Relaxed point defects in N3LaCa (Cm)

Each is one defect in a periodic cell, named by the atoms that it adds and removes. Nearby atoms may have rearranged, and its site needn't be the most stable one. Unless it was free, the lattice is the bulk crystal's, which may come from another functional.

One interstitial He atom (Ca12HeLa12N36), relaxed in r2SCAN with the lattice free:
61
Lattice="-6.6242 -7.3896 0.1364 2.8066 -7.3887 -6.3794 16.0529 -14.7764 -6.6521" pbc="T T T"
La 16.616 -22.165 -11.72
La 9.968 -25.861 -11.575
La 13.281 -24.008 -11.625
N 7.976 -22.17 -10.075
N 14.647 -18.508 -10.12
N 11.333 -24.038 -10.014
N 11.331 -20.295 -10.02
N 11.359 -16.635 -10.022
N 13.659 -18.499 -9.369
N 10.351 -24.26 -9.299
N 10.352 -20.066 -9.302
N 10.364 -16.589 -9.282
N 7.06 -22.172 -9.235
N 7.035 -18.454 -9.236
He 9.869 -22.163 -8.888
Ca 11.724 -18.43 -8.061
Ca 14.987 -16.712 -8.138
Ca 11.725 -14.769 -8.078
Ca 8.365 -20.243 -7.999
Ca 8.397 -16.614 -8.018
Ca 8.399 -12.917 -8.021
Ca 5.075 -18.476 -7.941
Ca 1.772 -16.625 -7.871
Ca 5.062 -14.791 -7.947
N 12.769 -16.633 -6.565
N 9.431 -18.458 -6.483
N 9.421 -14.783 -6.489
N 9.444 -11.101 -6.498
N 6.139 -20.323 -6.443
N 6.13 -16.623 -6.44
N 2.821 -14.783 -6.351
N 6.134 -12.929 -6.434
N 2.798 -11.081 -6.357
N -0.475 -16.599 -6.291
N -0.471 -12.95 -6.282
N 2.833 -7.377 -6.307
La 7.17 -14.778 -5.261
La 10.475 -12.942 -5.256
La 7.172 -11.078 -5.199
La 3.85 -16.637 -5.121
La 3.848 -12.927 -5.121
La 3.858 -9.23 -5.13
La 0.564 -14.779 -5.019
La -2.763 -12.924 -4.983
La 0.55 -11.089 -5.04
N 5.22 -11.055 -3.603
N 5.228 -7.381 -3.575
N 1.931 -12.929 -3.507
N 1.917 -9.237 -3.52
N -1.361 -7.396 -3.465
N 1.917 -5.533 -3.514
N -1.388 -11.074 -3.449
N 0.934 -12.932 -2.767
N 0.926 -9.246 -2.775
N 4.229 -7.384 -2.841
N 0.924 -5.575 -2.773
N -2.382 -11.078 -2.705
N -2.358 -7.393 -2.724
Ca 2.296 -3.736 -1.556
Ca -1.037 -5.561 -1.486
Ca -4.232 -7.386 -1.37
